Relaxed structures from a DFT study of Co at the (21-31) twin boundary in hcp Ru

They can include metastable forms and reference structures, such as a clean host or a free molecule. Learned potentials proposed many of the starting structures, and made any amorphous part.

A slab (CoRu167, net moment 6 μB), relaxed in r2SCAN with the first 24 atoms held:
168
Lattice="8.6692 6.1701 0 -6.474 6.1701 0 0 0 36.56" pbc="T T F"
Ru -3.426 5.297 16.71
Ru 1.621 5.297 16.71
Ru 6.669 5.297 16.71
Ru -2.357 2.965 16.772
Ru 2.691 2.965 16.772
Ru 1.265 9.135 16.772
Ru 0.242 3.263 17.549
Ru -1.184 9.433 17.549
Ru 3.864 9.433 17.549
Ru -5.107 6.9 17.895
Ru -0.059 6.9 17.895
Ru 4.989 6.9 17.895
Ru -2.416 6.271 18.692
Ru 2.632 6.271 18.692
Ru 7.679 6.271 18.692
Ru -1.924 2.556 19.03
Ru 3.123 2.556 19.03
Ru 1.697 8.726 19.03
Ru -0.541 4.71 19.712
Ru 4.506 4.71 19.712
Ru 3.08 10.88 19.712
Ru 0.541 2.297 19.809
Ru -0.885 8.467 19.809
Ru 4.162 8.467 19.809
Ru -5.61 5.988 6.494
Ru -0.561 5.984 6.496
Ru 4.49 5.985 6.494
Ru 0.568 3.568 6.617
Ru -0.846 9.749 6.623
Ru 4.199 9.741 6.618
Ru -1.928 3.945 7.256
Ru 3.121 3.941 7.257
Ru 1.694 10.115 7.254
Ru -0.901 1.529 7.424
Ru -2.319 7.7 7.419
Ru 2.723 7.699 7.422
Ru 1.646 1.754 8.111
Ru 0.218 7.92 8.11
Ru 5.265 7.922 8.114
Ru -3.785 5.567 8.197
Ru 1.265 5.563 8.196
Ru 6.312 5.565 8.198
Ru -1.263 5.82 8.944
Ru 3.785 5.819 8.943
Ru 2.359 11.989 8.943
Ru -0.167 3.413 9.081
Ru -1.591 9.58 9.082
Ru 3.455 9.583 9.081
Ru -2.703 3.725 9.814
Ru 2.346 3.725 9.814
Ru 0.92 9.895 9.815
Ru -3.04 7.487 9.978
Ru 2.007 7.486 9.977
Ru 7.056 7.487 9.978
Ru 0.909 1.617 10.702
Ru -0.517 7.786 10.703
Ru 4.53 7.786 10.702
Ru -4.491 5.386 10.828
Ru 0.556 5.385 10.828
Ru 5.604 5.386 10.828
Ru -1.967 5.672 11.559
Ru 3.081 5.671 11.559
Ru 1.655 11.841 11.559
Ru -0.89 3.261 11.706
Ru 4.158 3.261 11.706
Ru 2.732 9.43 11.706
Ru -3.419 3.569 12.402
Ru 1.628 3.568 12.402
Ru 0.202 9.738 12.401
Ru -3.765 7.316 12.571
Ru 1.283 7.316 12.572
Ru 6.33 7.316 12.572
Ru 0.184 1.43 13.315
Ru -1.242 7.599 13.315
Ru 3.805 7.599 13.315
Ru -5.233 5.206 13.444
Ru -0.185 5.205 13.444
Ru 4.863 5.206 13.444
Ru -2.7 5.505 14.167
Ru 2.347 5.504 14.168
Ru 7.395 5.505 14.168
Ru -1.617 3.085 14.281
Ru 3.431 3.084 14.281
Ru 2.004 9.255 14.281
Ru 0.881 3.383 14.972
Ru -0.545 9.553 14.972
Ru 4.503 9.553 14.972
Ru -4.456 7.173 15.223
Ru 0.591 7.173 15.223
Ru 5.639 7.173 15.223
Ru -0.496 1.285 15.956
Ru -0.885 5.07 16.049
Ru 4.163 5.07 16.049
Ru -1.922 7.455 15.956
Ru 3.125 7.455 15.956
Ru 2.737 11.24 16.049
Ru -3.024 4.407 20.519
Ru 2.024 4.407 20.517
Ru 0.597 10.577 20.518
Ru -4.125 6.785 20.627
Ru 0.923 6.786 20.628
Ru 5.971 6.786 20.627
Ru -0.17 0.356 21.377
Ru -1.596 6.526 21.377
Ru 3.453 6.526 21.377
Ru -1.254 2.748 21.594
Ru 3.794 2.748 21.593
Ru 2.368 8.919 21.593
Ru 1.265 2.453 22.278
Ru -0.16 8.625 22.277
Ru 4.887 8.624 22.278
Ru -4.869 4.862 22.372
Ru 0.178 4.861 22.367
Ru 5.226 4.863 22.37
Ru -2.345 4.566 23.115
Ru 2.7 4.567 23.108
Ru 1.276 10.735 23.111
Ru -3.412 6.969 23.262
Ru 1.637 6.97 23.26
Ru 6.682 6.969 23.261
Ru 0.539 0.504 23.983
Ru -0.888 6.674 23.979
Ru 4.159 6.675 23.983
Ru -0.538 2.925 24.159
Ru -1.963 9.096 24.151
Ru 3.083 9.096 24.152
Ru 1.988 2.625 24.856
Ru 0.567 8.791 24.861
Ru 5.609 8.794 24.864
Ru -4.139 5.031 24.996
Ru 0.909 5.03 24.988
Ru 5.961 5.03 24.99
Ru -1.616 4.746 25.733
Ru 3.44 4.741 25.721
Ru 2.011 10.91 25.732
Ru -2.683 7.149 25.862
Ru 2.361 7.134 25.873
Ru 7.412 7.142 25.864
Ru -5.202 6.847 26.583
Ru -0.168 6.848 26.584
Ru 4.89 6.844 26.586
Ru 0.174 3.081 26.735
Ru -1.248 9.255 26.746
Ru 3.798 9.256 26.752
Ru -2.334 2.767 27.473
Ru 2.714 2.769 27.469
Ru 1.279 8.949 27.481
Ru -3.423 5.176 27.625
Ru 1.625 5.192 27.578
Ru 6.671 5.181 27.619
Ru 4.134 4.925 28.34
Ru -0.882 4.913 28.38
Ru 2.721 11.093 28.36
Ru -0.512 1.13 28.453
Ru -1.954 7.283 28.451
Ru 3.099 7.283 28.464
Ru 5.607 7.037 29.136
Ru -4.478 7.061 29.126
Ru 0.556 7.057 29.13
Co 0.897 3.264 29.275
Ru -0.489 9.477 29.314
Ru 4.577 9.45 29.297
Ru 3.432 2.96 29.92
Ru 2.01 9.111 29.943
Ru -1.63 2.927 29.951
Ru 2.239 5.257 30.034
Ru -2.714 5.342 30.07
Ru 7.373 5.348 30.068
